Relaxed structures from a DFT study of an O vacancy near the interface of amorphous Al2O3 on amorphous SiO2

They can include metastable forms and reference structures, such as a clean host or a free molecule. Learned potentials proposed many of the starting structures, and made any amorphous part.

A periodic cell (Al52O147Si35, charge +1, net moment 1 μB), relaxed in r2SCAN:
234
Lattice="11 0 0 0 11 0 0 0 24.3453" pbc="T T T"
Al 2.397 8.415 0.037
Al 5.362 1.015 0.138
Al 2.517 2.926 0.139
O 2.892 6.359 0.197
Si 7.132 7.428 0.22
O 1.064 1.97 0.367
Si 8.915 5.174 0.395
O 4.201 8.719 0.361
O 4.092 2.183 0.516
Al 6.017 4.826 0.575
O 2.378 10.303 0.593
Al 0.877 0.231 0.745
Al 10.536 2.83 0.832
O 7.671 4.358 1.127
O 9.465 1.554 1.166
O 6.092 6.553 1.175
Al 9.852 7.787 1.199
O 8.095 8.335 1.212
O 9.543 6.066 1.639
Al 3.835 10.029 1.6
O 5.135 0.211 1.747
O 1.884 8.008 1.698
O 2.663 3.738 1.766
Al 2.408 6.328 1.927
O 5.46 4.136 2.086
Al 4.192 2.971 2.181
O 10.938 3.564 2.394
Al 8.517 1.275 2.541
O 0.619 10.887 2.498
O 10.518 8.556 2.57
Al 7.411 9.112 2.786
Al 1.261 9.217 2.849
O 7.498 10.852 2.766
Al 5.469 6.788 2.908
O 5.806 8.481 2.944
Al 7.154 4.113 2.978
Al 10.345 5.178 2.962
O 1.212 5.559 2.959
O 7.102 2.284 3.098
Al 1.539 3.702 3.182
O 3.725 6.438 3.177
O 3.062 9.906 3.171
Al 5.94 0.878 3.256
O 4.434 2.022 3.646
O 8.782 4.393 3.668
Al 0.333 0.902 3.91
O 1.686 2.008 3.865
O 9.601 1.351 3.951
O 6.404 5.63 3.956
O 8.377 8.39 4.048
O 10.155 6.295 4.303
Al 10.192 8.025 4.288
O 2.773 4.082 4.451
O 0.964 8.587 4.493
Al 3.862 10.325 4.665
O 5.55 10.858 4.684
Al 3.074 5.766 4.751
Al 3.155 2.351 4.986
Al 9.113 5.202 5.293
Al 9.412 2.351 5.393
O 10.922 3.214 5.433
O 0.248 10.928 5.459
O 2.998 0.56 5.614
O 3.565 8.828 5.578
Al 7.872 8.262 5.748
Al 6.234 5.948 5.774
O 4.411 5.715 5.865
Al 1.88 8.369 5.929
O 8.388 3.652 6.027
O 8.056 6.429 6.091
O 2.011 6.617 6.051
O 6.112 7.742 6.093
O 9.819 8.378 6.143
O 7.96 10.064 6.088
Al 6.489 0.056 6.233
Al 9.689 10.43 6.418
Al 1.593 0.164 6.591
O 6.527 1.692 6.639
O 9.454 1.231 6.745
O 3.482 2.986 6.729
O 10.298 5.439 6.66
Al 4.741 8.536 6.837
Al 10.95 3.89 7.012
O 6.13 4.604 7.045
Al 7.155 3.171 7.156
Al 4.36 4.519 7.277
O 1.694 9.518 7.338
O 5.602 9.991 7.261
Al 9.697 6.88 7.464
O 1.249 1.46 7.723
Al 1.808 5.962 7.696
O 1.472 4.26 7.753
Al 2.436 2.811 8.246
O 10.111 10.467 8.169
Al 10.479 1.29 8.329
O 0.407 6.944 8.32
O 10.135 3.086 8.382
O 3.439 5.778 8.386
O 8.773 8.089 8.515
O 3.983 8.677 8.461
O 8.763 5.678 8.789
O 7.452 3.276 8.957
O 4.365 3.623 9.014
Al 2.464 9.384 9.001
Al 5.676 9.586 9.005
Al 8.921 9.695 9.207
O 7.305 10.338 9.342
Al 9.052 4.035 9.381
Al 7.756 6.975 9.426
O 6.218 7.88 9.594
O 5.067 0.175 9.66
Al 5.962 3.611 9.842
O 2.416 10.892 9.893
O 1.914 2.813 9.976
Al 0.38 7.042 10.044
Al 3.929 5.183 10.067
O 10.832 1.037 10.174
O 1.753 8.254 10.265
O 5.726 5.262 10.41
Al 6.66 0.611 10.508
O 1.672 5.84 10.54
Al 1.579 1.242 10.802
O 9.547 9.848 10.806
O 8.291 1.188 10.923
O 9.925 4.173 10.913
O 4.016 6.828 10.985
Al 4.026 10.726 11.015
O 5.934 2.371 11.102
Si 9.66 0.389 11.2
O 7.743 6.742 11.17
Al 5.859 7.012 11.216
O 10.223 7.302 11.211
Si 2.499 7.184 11.292
Al 1.464 3.956 11.395
O 3.313 4.217 11.662
O 5.775 10.855 11.931
O 3.045 0.795 12.062
O 7.66 3.923 12.133
O 0.957 2.321 12.213
Si 8.992 7.065 12.201
Si 9.228 4.266 12.392
Si 6.48 2.944 12.574
O 10.194 0.58 12.715
O 0.918 4.831 12.814
O 2.045 7.26 12.807
O 5.95 7.82 12.776
O 9.258 5.726 13.061
O 8.531 8.227 13.199
Si 10.788 1.96 13.335
O 5.364 3.894 13.267
Si 3.755 4.018 13.264
O 9.724 3.144 13.402
Si 6.081 0.224 13.489
O 6.849 1.669 13.493
Si 3.233 1.04 13.686
Si 1.673 5.912 13.711
Si 7.027 8.414 13.829
O 3.167 2.643 13.895
O 3.138 5.258 14.106
O 6.895 10.021 14.134
O 4.644 0.448 14.181
O 2.121 0.194 14.472
O 0.16 1.731 14.874
O 0.745 6.431 14.884
O 6.962 7.715 15.275
Si 1.067 0.63 15.63
O 0.228 10.392 16.18
Si 10.985 6.54 16.295
O 9.806 5.442 16.473
O 10.332 8.01 16.474
O 1.864 1.326 16.82
Si 6.837 7.835 16.882
O 5.38 7.258 17.272
O 7.062 9.413 17.325
Si 10.665 9.362 17.295
O 1.118 6.309 17.405
O 8.128 1.189 17.624
O 7.798 6.733 17.571
O 1.708 3.751 17.683
Si 8.831 5.516 17.782
O 3.179 8.303 17.92
O 8.178 4.014 17.965
Si 1.874 2.225 18.145
O 9.414 9.985 18.075
Si 7.931 10.591 18.101
Si 1.852 5.224 18.329
O 3.408 5.677 18.349
Si 4.198 7.105 18.326
O 0.699 9.023 18.469
Si 7.992 2.524 18.612
O 3.297 2.014 18.891
O 9.74 6.046 19.021
Si 2.199 8.997 18.996
O 0.739 1.698 19.2
O 2.658 10.505 19.242
O 6.506 2.296 19.253
O 7.259 10.773 19.578
O 1.091 5.16 19.766
Si 3.325 0.78 19.945
O 9.04 2.437 19.874
O 4.716 7.301 19.866
Si 6.324 0.967 20.185
O 4.824 0.419 20.288
Si 10.655 5.71 20.316
O 2.317 8.114 20.351
Si 0.779 1.39 20.812
O 9.687 4.706 21.127
Si 3.652 7.544 21.071
O 2.357 1.188 21.204
O 10.912 0.125 21.293
Si 9.582 3.128 21.252
O 0.006 6.824 21.394
O 0.094 2.632 21.576
O 6.641 1.372 21.689
O 3.376 6.21 21.924
O 4.27 8.664 22.058
O 9.917 8.96 22.133
O 8.615 2.795 22.498
Si 0.026 7.87 22.605
Si 10.082 10.499 22.552
O 8.634 0.173 22.774
Si 7.724 1.497 22.861
O 1.53 8.373 22.916
O 2.496 4.083 23.247
Si 3.437 5.377 23.3
Si 5.052 9.167 23.343
O 5.135 10.738 23.379
O 6.458 8.365 23.48
O 4.967 4.919 23.604
O 8.011 6.241 23.859
O 10.516 7.345 24.049
O 10.829 10.513 23.97
O 6.896 1.737 24.227
O 10.04 4.206 24.22

A periodic cell (Al52O147Si35, charge -1, net moment 1 μB), relaxed in r2SCAN:
234
Lattice="11 0 0 0 11 0 0 0 24.3453" pbc="T T T"
Al 2.385 8.415 0.035
Al 5.345 0.995 0.134
Al 2.492 2.909 0.134
O 2.863 6.343 0.182
Si 7.126 7.411 0.237
O 4.196 8.691 0.336
O 1.039 1.947 0.352
Si 8.888 5.142 0.405
O 4.067 2.16 0.494
Al 5.984 4.81 0.582
O 2.403 10.288 0.587
Al 0.901 0.208 0.756
Al 10.507 2.799 0.84
O 7.638 4.342 1.13
O 9.418 1.534 1.158
O 6.062 6.54 1.161
Al 9.847 7.753 1.226
O 8.091 8.308 1.232
O 9.539 6.029 1.635
Al 3.855 9.978 1.626
O 5.137 0.186 1.732
O 1.861 7.998 1.682
O 2.625 3.703 1.753
Al 2.373 6.311 1.926
O 5.422 4.105 2.072
Al 4.157 2.944 2.18
O 10.902 3.534 2.392
O 0.618 10.852 2.495
Al 8.502 1.27 2.564
O 10.511 8.52 2.595
Al 7.401 9.097 2.819
O 7.491 10.838 2.776
O 1.165 5.533 2.925
Al 5.423 6.787 2.908
O 5.776 8.485 2.896
Al 1.252 9.177 2.88
Al 7.117 4.109 3.006
Al 10.304 5.141 2.991
O 7.078 2.272 3.092
Al 1.504 3.683 3.186
O 3.678 6.434 3.171
O 3.056 9.863 3.181
Al 5.92 0.863 3.264
O 4.408 1.985 3.629
O 8.749 4.376 3.692
Al 0.318 0.864 3.914
O 1.647 1.995 3.88
O 6.36 5.621 3.912
O 9.604 1.367 3.954
O 8.37 8.384 4.079
O 10.15 6.265 4.323
Al 10.183 7.994 4.333
O 2.757 4.069 4.416
O 0.965 8.534 4.514
Al 3.849 10.284 4.69
O 5.539 10.828 4.683
Al 3.028 5.752 4.779
Al 3.147 2.34 4.987
Al 9.408 2.377 5.404
O 10.871 3.33 5.411
Al 9.123 5.187 5.355
O 0.237 10.896 5.45
O 2.982 0.54 5.598
O 3.539 8.799 5.611
O 4.405 5.686 5.817
Al 6.213 5.934 5.752
Al 7.87 8.21 5.793
O 7.987 6.384 6.006
Al 1.858 8.312 5.974
O 8.37 3.642 6.073
O 1.988 6.568 6.127
O 6.084 7.734 6.106
O 7.959 10.034 6.119
Al 6.485 0.024 6.238
O 9.826 8.342 6.186
Al 9.682 10.424 6.442
Al 1.583 0.156 6.587
O 6.538 1.658 6.648
O 9.49 1.236 6.732
O 3.514 2.961 6.68
O 10.296 5.487 6.731
Al 4.709 8.496 6.882
Al 10.99 3.936 7.029
O 6.107 4.596 7.032
Al 7.108 3.162 7.175
Al 4.346 4.533 7.27
O 1.649 9.512 7.339
O 5.577 9.979 7.269
Al 9.834 6.923 7.626
O 1.255 1.45 7.722
O 1.552 4.231 7.709
Al 1.861 5.947 7.858
O 10.087 10.489 8.198
Al 10.487 1.315 8.333
Al 2.528 2.796 8.264
O 3.571 5.867 8.342
O 10.127 3.114 8.376
O 0.473 6.962 8.48
O 8.77 8.121 8.539
O 3.958 8.721 8.511
O 8.729 5.695 8.758
O 7.355 3.298 8.989
O 4.253 3.584 8.969
Al 2.382 9.36 8.99
Al 5.662 9.57 9.004
Al 8.899 9.719 9.239
Al 8.979 4.049 9.343
Al 7.737 6.988 9.392
O 7.269 10.376 9.359
O 6.21 7.892 9.616
O 4.967 0.002 9.81
Al 5.806 3.623 9.854
O 1.931 2.703 9.964
O 2.344 10.806 10.002
Al 3.719 5.396 10.146
O 10.767 1.062 10.203
O 1.788 5.454 10.161
Al 0.711 6.882 10.263
O 1.891 8.222 10.321
O 5.592 5.267 10.446
Al 6.574 0.574 10.581
Al 1.541 1.215 10.822
O 9.505 9.86 10.849
O 9.761 4.14 10.905
O 8.199 1.157 11.039
O 5.863 2.363 11.135
O 7.781 6.743 11.14
O 4.029 6.96 11.114
Si 9.605 0.405 11.236
Al 5.868 6.967 11.22
O 10.344 7.239 11.216
Al 3.912 10.578 11.174
Al 1.535 3.968 11.273
Si 3.032 8.188 11.613
O 3.331 4.151 11.697
O 5.703 10.803 12.024
O 3.02 0.789 12.14
Si 9.061 7.063 12.146
O 0.954 2.381 12.215
O 7.57 3.937 12.256
Si 9.146 4.274 12.394
Si 6.404 2.924 12.615
O 0.946 5.043 12.567
O 10.195 0.621 12.734
O 2.136 7.478 12.799
O 6.004 7.811 12.78
O 9.229 5.737 13.057
O 8.59 8.242 13.149
Si 10.788 2.015 13.321
Si 3.7 4.012 13.29
O 9.734 3.203 13.421
O 5.304 3.844 13.369
O 6.804 1.648 13.533
Si 1.706 6.067 13.529
Si 6.051 0.202 13.556
Si 3.217 1.051 13.749
Si 7.097 8.41 13.798
O 3.11 2.649 13.984
O 3.082 5.303 14.056
O 6.906 10.004 14.175
O 4.622 0.446 14.275
O 2.111 0.177 14.528
O 0.72 6.479 14.736
O 0.16 1.768 14.868
O 7.05 7.686 15.246
Si 1.027 0.649 15.63
Si 0.012 6.545 16.164
O 0.167 10.418 16.175
O 9.842 5.44 16.407
O 10.342 8.002 16.425
Si 6.888 7.815 16.839
O 1.806 1.318 16.851
O 5.42 7.273 17.245
O 1.162 6.308 17.267
Si 10.676 9.337 17.268
O 7.112 9.393 17.289
O 7.82 6.696 17.546
O 8.197 1.156 17.604
O 1.717 3.767 17.661
Si 8.886 5.504 17.725
O 8.253 3.989 17.926
O 3.245 8.351 17.92
Si 1.866 2.248 18.144
O 9.442 9.925 18.109
Si 7.972 10.561 18.08
Si 1.874 5.262 18.246
O 3.433 5.703 18.27
Si 4.237 7.121 18.298
O 0.744 8.984 18.41
Si 8.047 2.502 18.578
O 3.301 2.026 18.864
O 9.784 6.055 18.964
Si 2.225 9.006 18.984
O 0.748 1.76 19.233
O 6.548 2.278 19.195
O 2.619 10.527 19.258
O 7.269 10.749 19.538
O 1.139 5.246 19.7
O 4.734 7.266 19.849
Si 3.331 0.799 19.926
O 9.069 2.415 19.855
Si 6.342 0.953 20.134
O 4.836 0.413 20.209
Si 10.691 5.738 20.271
O 2.345 8.11 20.328
Si 0.805 1.405 20.833
O 9.742 4.697 21.053
Si 3.67 7.521 21.06
O 2.394 1.234 21.199
Si 9.583 3.131 21.236
O 10.986 0.099 21.28
O 10.992 6.841 21.375
O 6.644 1.343 21.637
O 0.07 2.602 21.623
O 3.367 6.193 21.908
O 4.306 8.641 22.031
O 9.919 8.977 22.121
O 8.544 2.856 22.433
Si 10.117 10.514 22.541
Si 0.017 7.877 22.607
O 8.692 0.245 22.714
Si 7.713 1.519 22.822
O 1.529 8.367 22.899
O 2.484 4.064 23.23
Si 3.42 5.363 23.297
Si 5.06 9.15 23.338
O 5.138 10.723 23.352
O 6.473 8.359 23.484
O 4.954 4.911 23.586
O 8.009 6.23 23.864
O 10.503 7.364 24.048
O 10.852 10.515 23.957
O 6.868 1.734 24.171
O 10.001 4.166 24.207

A periodic cell (Al52O147Si35), relaxed in r2SCAN:
234
Lattice="11 0 0 0 11 0 0 0 24.3453" pbc="T T T"
Al 2.379 8.416 0.041
Al 5.346 1.009 0.133
Al 2.487 2.913 0.144
O 2.869 6.348 0.204
Si 7.115 7.419 0.252
O 1.034 1.953 0.37
Si 8.887 5.155 0.415
O 4.186 8.709 0.359
O 4.062 2.164 0.51
Al 5.988 4.819 0.589
O 2.382 10.302 0.593
Al 0.876 0.215 0.764
Al 10.504 2.809 0.849
O 7.64 4.351 1.145
O 9.423 1.54 1.18
O 6.053 6.548 1.181
Al 9.842 7.766 1.228
O 8.081 8.313 1.25
O 9.534 6.043 1.648
Al 3.832 10.014 1.614
O 5.134 0.198 1.739
O 1.853 8.004 1.691
O 2.624 3.707 1.769
Al 2.373 6.322 1.94
O 5.424 4.111 2.08
Al 4.157 2.953 2.183
O 10.902 3.543 2.404
O 0.612 10.859 2.508
Al 8.497 1.274 2.575
O 10.506 8.53 2.603
Al 7.402 9.098 2.835
O 7.486 10.841 2.79
O 1.169 5.541 2.943
Al 5.419 6.782 2.921
Al 1.248 9.186 2.881
Al 7.121 4.115 3.005
Al 10.304 5.149 2.995
O 5.788 8.472 2.951
O 7.073 2.277 3.106
Al 1.502 3.69 3.198
O 3.673 6.441 3.193
O 3.058 9.873 3.18
Al 5.916 0.867 3.267
O 4.405 1.993 3.633
O 8.749 4.384 3.699
Al 0.311 0.874 3.92
O 1.645 1.997 3.89
O 6.359 5.618 3.925
O 9.594 1.366 3.97
O 8.377 8.392 4.094
O 10.156 6.268 4.332
Al 10.186 7.996 4.336
O 2.748 4.074 4.436
O 0.972 8.536 4.517
Al 3.852 10.28 4.688
O 5.537 10.835 4.688
Al 3.022 5.755 4.798
Al 3.144 2.338 4.988
Al 9.412 2.381 5.415
O 10.876 3.33 5.412
Al 9.127 5.192 5.36
O 0.232 10.895 5.45
O 2.979 0.529 5.597
O 3.544 8.793 5.609
O 4.408 5.697 5.823
Al 6.218 5.937 5.76
Al 7.879 8.215 5.806
O 7.994 6.391 6.012
Al 1.859 8.312 5.977
O 8.375 3.647 6.074
O 6.094 7.732 6.147
O 7.96 10.039 6.126
Al 6.487 0.028 6.239
O 1.997 6.578 6.16
O 9.835 8.351 6.189
Al 9.683 10.429 6.449
Al 1.579 0.151 6.582
O 6.549 1.664 6.635
O 9.493 1.239 6.741
O 3.526 2.95 6.675
O 10.3 5.489 6.737
Al 4.71 8.508 6.882
Al 0.001 3.941 7.026
O 6.109 4.594 7.024
Al 7.114 3.165 7.174
Al 4.349 4.53 7.269
O 1.656 9.512 7.336
O 5.572 9.99 7.268
Al 9.838 6.928 7.627
O 1.266 1.447 7.713
O 1.569 4.227 7.692
Al 1.865 5.937 7.909
O 10.1 10.49 8.198
Al 10.501 1.321 8.339
Al 2.538 2.794 8.258
O 3.591 5.866 8.342
O 10.136 3.121 8.372
O 0.471 6.98 8.481
O 8.761 8.13 8.523
O 3.953 8.718 8.499
O 8.723 5.703 8.754
O 7.362 3.302 8.981
O 4.27 3.57 8.952
Al 2.385 9.369 8.992
Al 5.674 9.572 9
Al 8.907 9.724 9.239
Al 8.985 4.056 9.338
Al 7.749 7 9.402
O 7.276 10.381 9.351
O 6.213 7.893 9.597
Al 5.814 3.628 9.849
O 4.972 10.99 9.809
O 1.936 2.709 9.952
O 2.354 10.82 9.986
Al 3.73 5.405 10.148
O 1.786 5.466 10.105
O 10.778 1.067 10.197
Al 0.706 6.896 10.271
O 1.893 8.23 10.314
O 5.6 5.276 10.428
Al 6.579 0.574 10.586
Al 1.55 1.226 10.827
O 9.513 9.868 10.846
O 9.779 4.156 10.891
O 8.209 1.162 11.023
O 5.867 2.361 11.118
O 7.776 6.755 11.141
O 4.032 6.97 11.105
Si 9.615 0.413 11.234
Al 5.871 6.975 11.22
O 10.326 7.257 11.198
Al 3.918 10.59 11.182
Al 1.53 3.982 11.251
Si 3.039 8.201 11.607
O 3.329 4.177 11.667
O 5.701 10.814 12.023
O 3.008 0.792 12.137
O 0.956 2.407 12.203
O 7.579 3.938 12.214
Si 9.056 7.076 12.15
Si 9.152 4.284 12.379
O 0.951 5.099 12.514
Si 6.411 2.934 12.597
O 10.21 0.634 12.725
O 2.142 7.51 12.796
O 5.999 7.833 12.767
O 9.229 5.744 13.046
O 8.582 8.252 13.149
Si 10.796 2.03 13.319
O 5.309 3.867 13.331
Si 3.704 4.031 13.265
O 9.735 3.213 13.406
O 6.807 1.663 13.519
Si 1.706 6.092 13.517
Si 6.052 0.217 13.557
Si 3.213 1.068 13.749
Si 7.088 8.423 13.801
O 3.115 2.67 13.956
O 3.081 5.32 14.026
O 6.907 10.019 14.17
O 4.622 0.467 14.267
O 2.111 0.2 14.534
O 0.716 6.482 14.721
O 0.165 1.787 14.864
O 7.028 7.698 15.243
Si 1.021 0.663 15.638
Si 0.016 6.551 16.16
O 0.157 10.429 16.167
O 9.849 5.443 16.402
O 10.349 8.009 16.416
Si 6.887 7.824 16.842
O 1.79 1.328 16.865
O 1.174 6.314 17.254
O 5.425 7.281 17.262
Si 10.677 9.344 17.265
O 7.115 9.402 17.287
O 7.827 6.702 17.53
O 8.199 1.163 17.611
O 1.716 3.775 17.674
Si 8.889 5.508 17.72
O 8.258 3.994 17.928
O 3.254 8.368 17.939
O 9.444 9.929 18.111
Si 7.974 10.567 18.085
Si 1.861 2.257 18.16
Si 1.877 5.274 18.247
O 3.435 5.715 18.279
Si 4.241 7.132 18.313
O 0.748 8.992 18.402
Si 8.047 2.509 18.582
O 3.297 2.031 18.875
O 9.783 6.064 18.959
Si 2.222 9.016 18.995
O 6.548 2.285 19.202
O 0.745 1.772 19.254
O 2.606 10.537 19.286
O 7.269 10.755 19.544
O 1.141 5.27 19.702
Si 3.328 0.809 19.941
O 9.066 2.422 19.865
O 4.73 7.272 19.869
Si 6.34 0.958 20.136
O 4.834 0.419 20.219
Si 10.688 5.752 20.267
O 2.335 8.116 20.34
Si 0.806 1.417 20.853
O 9.746 4.708 21.054
Si 3.659 7.526 21.069
O 2.397 1.254 21.219
Si 9.579 3.144 21.239
O -0.001 0.105 21.314
O 10.979 6.856 21.375
O 6.637 1.347 21.645
O 0.059 2.607 21.646
O 3.359 6.201 21.927
O 4.284 8.642 22.057
O 9.901 8.987 22.137
O 8.533 2.881 22.44
Si -0.001 7.883 22.61
Si 10.108 10.523 22.556
O 8.692 0.271 22.731
Si 7.708 1.541 22.821
O 1.51 8.369 22.919
O 2.475 4.074 23.251
Si 3.417 5.369 23.309
Si 5.048 9.157 23.35
O 5.127 10.729 23.369
O 6.459 8.368 23.507
O 4.948 4.911 23.605
O 7.99 6.232 23.882
O 10.822 10.504 23.988
O 10.481 7.361 24.051
O 6.865 1.754 24.179
O 9.999 4.177 24.223

A periodic cell (Al52O147Si35, charge +1, net moment 1 μB), relaxed in r2SCAN:
234
Lattice="11 0 0 0 11 0 0 0 24.3453" pbc="T T T"
Al 2.391 8.403 0.031
Al 5.355 1.003 0.132
Al 2.507 2.914 0.136
O 2.881 6.347 0.186
Si 7.131 7.415 0.236
O 1.056 1.956 0.374
Si 8.913 5.157 0.409
O 4.198 8.703 0.36
O 4.077 2.162 0.513
Al 6.016 4.811 0.578
O 2.382 10.292 0.598
Al 0.883 0.218 0.756
Al 10.528 2.813 0.846
O 7.669 4.35 1.147
O 9.454 1.543 1.186
O 6.078 6.542 1.175
Al 9.855 7.768 1.21
O 8.095 8.312 1.237
O 9.555 6.045 1.649
Al 3.838 10.011 1.604
O 5.141 0.192 1.74
O 1.867 7.992 1.686
O 2.649 3.721 1.764
Al 2.394 6.312 1.919
O 5.452 4.112 2.079
Al 4.181 2.956 2.176
O 10.93 3.551 2.405
O 0.623 10.866 2.507
Al 8.514 1.268 2.568
O 10.518 8.533 2.586
Al 7.42 9.095 2.816
O 7.501 10.838 2.783
Al 5.451 6.774 2.905
Al 1.26 9.193 2.855
Al 7.147 4.108 2.994
Al 10.332 5.155 2.991
O 1.209 5.545 2.971
O 5.813 8.463 2.964
O 7.096 2.273 3.112
Al 1.531 3.686 3.19
O 3.704 6.435 3.166
O 3.072 9.869 3.178
Al 5.935 0.865 3.252
O 4.424 1.997 3.633
O 8.774 4.377 3.706
Al 0.325 0.88 3.915
O 1.666 1.996 3.893
O 6.384 5.615 3.935
O 9.602 1.353 3.976
O 8.393 8.392 4.085
O 10.171 6.273 4.332
Al 10.199 8.002 4.311
O 2.774 4.066 4.439
O 0.973 8.567 4.501
Al 3.037 5.758 4.743
Al 3.87 10.29 4.675
O 5.555 10.84 4.682
Al 3.165 2.34 4.984
Al 9.135 5.194 5.346
Al 9.413 2.37 5.413
O 10.895 3.284 5.439
O 0.251 10.905 5.461
O 3.007 0.537 5.608
O 3.559 8.809 5.621
O 4.403 5.713 5.815
Al 6.225 5.939 5.756
Al 7.885 8.22 5.787
Al 1.87 8.337 5.944
O 8.018 6.396 6.034
O 8.389 3.651 6.086
O 1.99 6.594 6.09
O 7.978 10.038 6.119
Al 6.508 0.036 6.216
O 6.107 7.726 6.157
O 9.851 8.351 6.183
Al 9.701 10.421 6.438
Al 1.6 0.163 6.578
O 6.553 1.665 6.648
O 3.52 2.965 6.701
O 10.322 5.478 6.727
O 9.489 1.227 6.75
Al 4.73 8.514 6.883
Al 10.981 3.918 7.037
O 6.098 4.601 7.04
Al 7.113 3.173 7.166
Al 4.33 4.557 7.253
O 1.685 9.516 7.345
O 5.607 9.986 7.251
Al 9.821 6.927 7.577
O 1.281 1.433 7.742
O 1.54 4.236 7.722
Al 1.833 5.955 7.78
O 10.129 10.474 8.194
Al 10.501 1.303 8.329
Al 2.516 2.809 8.264
O 3.527 5.899 8.323
O 10.136 3.097 8.392
O 0.481 6.981 8.447
O 8.778 8.118 8.521
O 3.999 8.761 8.54
O 8.733 5.689 8.753
O 7.358 3.298 8.983
O 4.231 3.645 8.993
Al 2.418 9.375 8.983
Al 5.725 9.604 8.975
Al 8.944 9.705 9.232
Al 8.989 4.045 9.346
Al 7.762 6.993 9.394
O 7.323 10.384 9.353
O 6.234 7.914 9.6
O 5.062 0.154 9.656
Al 5.819 3.661 9.837
O 1.945 2.697 9.978
O 2.447 10.821 10.019
Al 3.7 5.347 10.107
O 10.801 1.02 10.2
O 1.77 5.468 10.21
Al 0.663 6.863 10.219
O 1.863 8.251 10.331
O 5.581 5.3 10.421
Al 6.656 0.641 10.514
Al 1.509 1.235 10.854
O 9.794 4.141 10.896
O 9.52 9.844 10.851
O 8.255 1.183 11.017
Al 4.01 10.971 11.016
O 5.86 2.382 11.098
O 7.774 6.731 11.133
O 4.019 6.972 11.087
Si 9.634 0.384 11.246
Al 5.882 6.977 11.201
O 10.325 7.229 11.194
Al 1.516 3.966 11.302
Si 2.902 8.003 11.62
O 3.321 4.165 11.704
O 5.646 10.861 11.929
Si 9.053 7.047 12.149
O 2.992 0.823 12.15
O 0.933 2.377 12.224
O 7.572 3.944 12.181
Si 9.151 4.261 12.379
Si 6.402 2.954 12.586
O 0.909 4.983 12.623
O 10.22 0.592 12.739
O 5.976 7.838 12.741
O 2.043 7.412 12.82
O 9.23 5.718 13.047
O 8.571 8.223 13.138
Si 10.771 2.001 13.345
O 5.311 3.879 13.339
Si 3.703 4.026 13.298
O 9.683 3.16 13.4
Si 6.026 0.214 13.496
O 6.781 1.653 13.469
Si 1.643 5.993 13.608
Si 3.197 1.064 13.781
Si 7.077 8.412 13.782
O 3.127 2.662 13.99
O 3.068 5.303 14.075
O 6.908 10.024 14.06
O 4.609 0.426 14.23
O 2.087 0.195 14.537
O 0.67 6.454 14.779
O 0.146 1.775 14.885
O 6.998 7.731 15.235
Si 1.006 0.655 15.667
Si 10.968 6.546 16.223
O 0.15 10.418 16.187
O 9.801 5.44 16.436
O 10.315 8.012 16.446
Si 6.854 7.845 16.843
O 1.796 1.329 16.87
O 5.385 7.303 17.234
O 1.138 6.314 17.295
Si 10.649 9.347 17.297
O 7.088 9.424 17.28
O 7.789 6.721 17.532
O 8.16 1.179 17.625
O 1.725 3.775 17.673
Si 8.834 5.515 17.751
O 3.219 8.379 17.935
O 8.195 4.008 17.954
O 9.415 9.948 18.122
Si 7.942 10.583 18.098
Si 1.859 2.259 18.172
Si 1.861 5.268 18.271
O 3.413 5.73 18.291
Si 4.216 7.149 18.306
O 0.717 8.995 18.434
Si 8.005 2.519 18.607
O 3.292 2.023 18.887
O 9.742 6.07 18.98
Si 2.2 9.018 19.011
O 6.513 2.284 19.233
O 0.733 1.779 19.255
O 2.582 10.537 19.308
O 7.24 10.755 19.558
O 1.106 5.24 19.712
O 9.039 2.436 19.877
O 4.732 7.297 19.851
Si 3.311 0.807 19.963
Si 6.315 0.955 20.165
O 4.811 0.411 20.257
Si 10.662 5.749 20.278
O 2.331 8.105 20.343
Si 0.787 1.424 20.856
O 9.72 4.718 21.08
Si 3.666 7.527 21.062
O 2.376 1.264 21.232
O 10.984 0.108 21.31
Si 9.558 3.152 21.253
O 10.98 6.863 21.367
O 0.04 2.612 21.648
O 6.627 1.343 21.672
O 3.382 6.192 21.911
O 4.281 8.638 22.059
O 9.897 8.985 22.146
O 8.523 2.886 22.461
Si 0.004 7.883 22.603
Si 10.104 10.523 22.557
O 8.69 0.27 22.743
Si 7.708 1.539 22.837
O 1.513 8.372 22.915
O 2.493 4.07 23.242
Si 3.436 5.363 23.294
Si 5.055 9.151 23.346
O 5.13 10.723 23.373
O 6.467 8.361 23.496
O 4.964 4.906 23.605
O 8.007 6.225 23.875
O 10.493 7.342 24.042
O 10.825 10.505 23.988
O 6.878 1.748 24.206
O 10.029 4.181 24.223
